Relaxed crystal structures

NiPt(CN)4 (Cmmm), relaxed in r2SCAN:
{"group": "Cmmm", "cell": {"a": 6.983, "b": 7.04, "c": 6.993}, "sites": [["Pt", "2a", 0, 0, 0], ["Ni", "2c", 0.5, 0, 0.5], ["C", "8o", 0.1994, 0, 0.1993], ["N", "8o", 0.3162, 0, 0.3163]]}

CaPt(CN)2 (P21/m), relaxed in r2SCAN:
{"group": "P2_1/m", "cell": {"a": 6.798, "b": 3.743, "c": 8.848, "beta": 113.22}, "sites": [["Ca", "2e", 0.2501, 0.25, -0.0064], ["Pt", "2e", 0.852, 0.25, 0.523], ["C", "2e", 0.8483, 0.25, 0.7359], ["C", "2e", 0.7273, 0.25, 0.29], ["N", "2e", 0.8352, 0.25, 0.8673], ["N", "2e", 0.6437, 0.25, 0.1432]]}

MgPt(CN)2 (P63/mmc), relaxed in r2SCAN:
{"group": "P6_3/mmc", "cell": {"a": 3.132, "c": 17.111}, "sites": [["Mg", "2a", 0, 0, 0], ["Pt", "2c", "1/3", "2/3", 0.25], ["C", "4f", "1/3", "2/3", 0.1391], ["N", "4f", "1/3", "2/3", 0.0689]]}

BePt(CN)2 (R3m), relaxed in r2SCAN:
{"group": "R3m", "cell": {"a": 2.941, "c": 25.483}, "sites": [["Be", "3a", 0, 0, 0], ["N", "3a", 0, 0, 0.0626], ["C", "3a", 0, 0, 0.1081], ["Pt", "3a", 0, 0, 0.1847], ["C", "3a", 0, 0, 0.2578], ["N", "3a", 0, 0, 0.3069]]}

BePt(CN)2 (P42/mmc), relaxed in r2SCAN:
{"group": "P4_2/mmc", "cell": {"a": 2.872, "c": 16.268}, "sites": [["Be", "2e", 0, 0, 0.25], ["Pt", "2c", 0, 0.5, 0], ["C", "4i", 0, 0.5, 0.1164], ["N", "4i", 0, 0.5, 0.1904]]}
